Relaxed structures: Pnma SrRuO3(010) on Pnma SrSnO3(010)

1 cell of SrRuO3(010) on 1 of SrSnO3(010), with [001] along [001]; the film is strained by +3.4% and +2.7% in the plane and −3.4% along its normal. The learned potential PET-MAD placed the film on the substrate, for up to three pairs of terminations. DFT then relaxed up to 6 Å on each side of the interface, with the rest of the substrate held and the rest of the film rigid, and the same atoms of each slab alone.

The interface (48 O, 6 Ru, 10 Sn and 16 Sr atoms), relaxed in r2SCAN+rVV10:
80
Lattice="5.7181 0 0 0 5.7189 0 0 0 43.2" pbc="T T F"
O 1.213 1.623 6.697
O 1.645 4.479 6.711
Sn 2.814 2.834 6.949
Sn 0.049 5.696 6.952
O 4.166 1.301 7.151
O 4.414 4.16 7.151
O 0.363 0.06 8.948
Sr 5.685 2.729 8.874
O 2.499 2.912 8.946
Sr 2.895 5.586 8.874
O 4.093 1.233 10.668
O 4.484 4.094 10.664
Sn 5.715 0 10.959
Sn 2.863 2.859 10.96
O 1.242 1.615 11.235
O 1.617 4.475 11.235
Sr 2.83 0.148 12.973
O 3.24 2.789 12.973
Sr 0.029 3.007 12.973
O 5.338 5.648 12.973
O 1.242 1.615 14.711
O 1.617 4.475 14.711
Sn 0 0 14.993
Sn 2.859 2.859 14.993
O 4.101 1.244 15.276
O 4.476 4.103 15.276
O 0.38 0.071 17.014
Sr 5.689 2.712 17.014
O 2.479 2.93 17.014
Sr 2.888 5.571 17.014
O 4.101 1.244 18.752
O 4.476 4.103 18.752
Sn 0 0 19.034
Sn 2.859 2.859 19.034
O 1.242 1.615 19.316
O 1.617 4.475 19.316
Sr 2.826 0.152 21.047
O 3.247 2.784 21.049
Sr 0.034 3.012 21.048
O 5.33 5.643 21.049
O 1.242 1.618 22.788
O 1.617 4.477 22.789
Sn 5.711 0.003 23.057
Sn 2.866 2.862 23.057
O 4.098 1.243 23.355
O 4.48 4.102 23.355
O 0.384 0.075 25.07
Sr 5.697 2.716 25.112
O 2.475 2.934 25.07
Sr 2.88 5.576 25.113
O 4.15 1.302 26.766
O 4.427 4.161 26.766
Ru 0.005 0.007 27.014
Ru 2.854 2.866 27.014
O 1.292 1.576 27.258
O 1.567 4.435 27.258
Sr 2.846 0.137 28.937
O 3.214 2.825 28.919
Sr 0.013 2.996 28.937
O 5.364 5.685 28.919
O 1.305 1.564 30.619
O 1.554 4.424 30.619
Ru 5.717 0.011 30.846
Ru 2.861 2.87 30.846
O 4.165 1.317 31.087
O 4.413 4.176 31.087
O 0.316 0.043 32.782
Sr 5.699 2.753 32.782
O 2.543 2.902 32.782
Sr 2.878 5.613 32.782
O 4.122 1.284 34.461
O 4.455 4.144 34.461
Ru 0 0.022 34.679
Ru 2.859 2.881 34.679
O 1.263 1.619 34.896
O 1.596 4.478 34.896
O 5.402 0.001 36.575
Sr 2.84 0.149 36.575
O 3.175 2.86 36.575
Sr 0.019 3.009 36.575

The strained slab of Pnma SrRuO3(010) alone (18 O, 6 Ru and 6 Sr atoms), relaxed in r2SCAN+rVV10:
30
Lattice="5.7181 0 0 0 5.7189 0 0 0 23.04" pbc="T T F"
O 4.257 1.379 6.651
O 4.32 4.239 6.651
Ru 5.665 0.099 6.9
Ru 2.912 2.96 6.9
O 1.354 1.493 7.07
O 1.505 4.353 7.07
Sr 2.826 0.126 8.645
Sr 0.032 2.985 8.645
O 3.279 2.714 8.76
O 5.298 5.575 8.76
O 1.302 1.555 10.41
O 1.557 4.414 10.409
Ru 0.009 0.015 10.661
Ru 2.85 2.875 10.661
O 4.181 1.315 10.92
O 4.397 4.174 10.92
O 0.316 0.029 12.577
Sr 5.699 2.74 12.577
O 2.543 2.889 12.577
Sr 2.878 5.599 12.577
O 4.122 1.271 14.256
O 4.455 4.13 14.256
Ru 0 0.008 14.473
Ru 2.859 2.868 14.473
O 1.263 1.605 14.691
O 1.596 4.465 14.691
Sr 2.84 0.136 16.37
O 3.175 2.847 16.37
Sr 0.019 2.995 16.37
O 5.402 5.706 16.37

The interface (48 O, 6 Ru, 10 Sn and 16 Sr atoms), relaxed in r2SCAN+rVV10:
80
Lattice="5.7181 0 0 0 5.7189 0 0 0 43.2" pbc="T T F"
O 0.296 0.087 6.646
O 2.564 2.946 6.647
Sr 0.093 2.667 6.821
Sr 2.773 5.524 6.822
O 4.036 1.17 8.446
O 4.541 4.031 8.442
Sn 2.87 2.846 8.66
Sn 5.71 5.705 8.658
O 1.186 1.665 8.938
O 1.673 4.523 8.937
Sr 2.837 0.162 10.716
O 3.232 2.777 10.689
Sr 0.024 3.024 10.716
O 5.347 5.635 10.688
O 1.242 1.615 12.428
O 1.617 4.475 12.428
Sn 0 0 12.71
Sn 2.859 2.859 12.71
O 4.101 1.244 12.992
O 4.476 4.103 12.992
O 0.38 0.071 14.73
Sr 5.689 2.712 14.73
O 2.479 2.93 14.73
Sr 2.888 5.571 14.73
O 4.101 1.244 16.468
O 4.476 4.103 16.468
Sn 0 0 16.75
Sn 2.859 2.859 16.75
O 1.242 1.615 17.033
O 1.617 4.475 17.033
Sr 2.83 0.148 18.771
O 3.24 2.789 18.771
Sr 0.029 3.007 18.771
O 5.338 5.648 18.771
O 1.243 1.615 20.501
O 1.616 4.474 20.502
Sn 0 0 20.785
Sn 2.859 2.859 20.785
O 4.101 1.244 21.071
O 4.476 4.103 21.071
O 0.386 0.074 22.8
Sr 5.687 2.707 22.807
O 2.474 2.933 22.8
Sr 2.89 5.567 22.807
O 4.098 1.238 24.542
O 4.479 4.098 24.542
Sn 2.852 2.856 24.812
Sn 0.007 5.715 24.813
O 1.23 1.625 25.1
O 1.63 4.485 25.099
O 3.234 2.788 26.822
O 5.343 5.647 26.822
Sr 2.844 0.129 26.874
Sr 0.015 2.988 26.874
O 1.308 1.546 28.547
O 1.551 4.405 28.547
Ru 2.867 2.854 28.771
Ru 5.711 5.714 28.771
O 4.166 1.303 29.009
O 4.411 4.163 29.009
O 0.317 0.044 30.701
Sr 5.709 2.73 30.69
O 2.542 2.904 30.701
Sr 2.869 5.589 30.69
O 4.122 1.271 32.394
O 4.455 4.13 32.394
Ru 0 0.008 32.612
Ru 2.859 2.868 32.612
O 1.263 1.605 32.829
O 1.596 4.465 32.829
Sr 2.84 0.136 34.508
O 3.175 2.847 34.508
Sr 0.019 2.996 34.508
O 5.402 5.707 34.508
O 1.263 1.605 36.187
O 1.596 4.465 36.187
Ru 0 0.008 36.404
Ru 2.859 2.868 36.404
O 4.122 1.271 36.622
O 4.455 4.13 36.622

The strained slab of Pnma SrRuO3(010) alone (18 O, 6 Ru and 6 Sr atoms), relaxed in r2SCAN+rVV10:
30
Lattice="5.7181 0 0 0 5.7189 0 0 0 23.04" pbc="T T F"
O 3.116 2.786 6.541
O 5.462 5.646 6.541
Sr 2.951 0.111 6.813
Sr 5.626 2.97 6.813
O 1.296 1.545 8.281
O 1.562 4.404 8.281
Ru 2.851 2.844 8.467
Ru 0.008 5.703 8.468
O 4.154 1.28 8.698
O 4.423 4.139 8.697
O 0.301 0.027 10.435
O 2.557 2.887 10.435
Sr 5.703 2.701 10.472
Sr 2.874 5.561 10.472
O 4.122 1.249 12.142
O 4.455 4.108 12.142
Ru 2.859 2.846 12.359
Ru 0 5.705 12.359
O 1.263 1.583 12.577
O 1.596 4.443 12.577
Sr 2.84 0.114 14.256
O 3.175 2.825 14.256
Sr 0.019 2.973 14.256
O 5.402 5.684 14.256
O 1.263 1.583 15.934
O 1.596 4.443 15.934
Ru 2.859 2.846 16.152
Ru 0 5.705 16.152
O 4.122 1.249 16.37
O 4.455 4.108 16.37

The interface (48 O, 6 Ru, 10 Sn and 16 Sr atoms), relaxed in r2SCAN+rVV10:
80
Lattice="5.7181 0 0 0 5.7189 0 0 0 43.2" pbc="T T F"
O 0.296 0.087 6.612
O 2.564 2.946 6.613
Sr 0.093 2.667 6.787
Sr 2.773 5.524 6.787
O 4.036 1.17 8.412
O 4.541 4.031 8.408
Sn 2.87 2.846 8.626
Sn 5.71 5.705 8.624
O 1.186 1.665 8.904
O 1.673 4.523 8.903
Sr 2.837 0.162 10.682
O 3.232 2.777 10.655
Sr 0.024 3.024 10.682
O 5.347 5.635 10.654
O 1.242 1.615 12.394
O 1.617 4.475 12.394
Sn 0 0 12.676
Sn 2.859 2.859 12.676
O 4.101 1.244 12.958
O 4.476 4.103 12.958
O 0.38 0.071 14.696
Sr 5.689 2.712 14.696
O 2.479 2.93 14.696
Sr 2.888 5.571 14.696
O 4.101 1.244 16.434
O 4.476 4.103 16.434
Sn 0 0 16.716
Sn 2.859 2.859 16.716
O 1.242 1.615 16.999
O 1.617 4.475 16.999
Sr 2.83 0.148 18.737
O 3.24 2.789 18.737
Sr 0.029 3.007 18.737
O 5.338 5.648 18.737
O 1.216 1.642 20.493
O 1.629 4.492 20.533
Sn 2.872 2.856 20.747
Sn 5.699 0.013 20.755
O 4.049 1.194 20.941
O 4.494 4.084 21.076
O 0.289 0.146 22.771
Sr 0.021 2.765 22.833
O 2.583 2.78 22.762
Sr 2.833 5.643 22.784
O 4.228 1.36 24.419
O 1.434 4.286 24.582
Sn 2.833 2.814 24.777
Sn 0 5.692 24.803
O 4.301 4.241 25.058
O 1.317 1.484 25.157
O 5.647 0.02 26.933
O 2.877 2.781 26.86
Ru 1.349 1.485 27.145
Ru 4.173 4.308 27.115
O 2.82 5.654 27.188
O 0.009 2.859 27.405
Sr 4.223 1.441 28.909
Sr 1.355 4.359 28.96
O 1.674 1.38 29.069
O 3.905 4.097 29.059
O 5.524 0.065 30.669
O 0.072 2.939 30.751
Ru 1.368 1.388 30.957
Ru 4.229 4.22 30.953
O 2.679 5.545 31.185
O 2.911 2.689 31.251
Sr 4.206 1.259 32.889
O 1.05 1.408 32.889
Sr 1.384 4.119 32.889
O 4.54 4.267 32.889
O 2.961 2.649 34.568
O 2.629 5.509 34.568
Ru 1.365 1.387 34.785
Ru 4.224 4.246 34.785
O 5.488 0.124 35.003
O 0.102 2.984 35.003
O 1.681 1.366 36.682
Sr 4.243 1.514 36.682
O 3.909 4.225 36.682
Sr 1.347 4.374 36.682
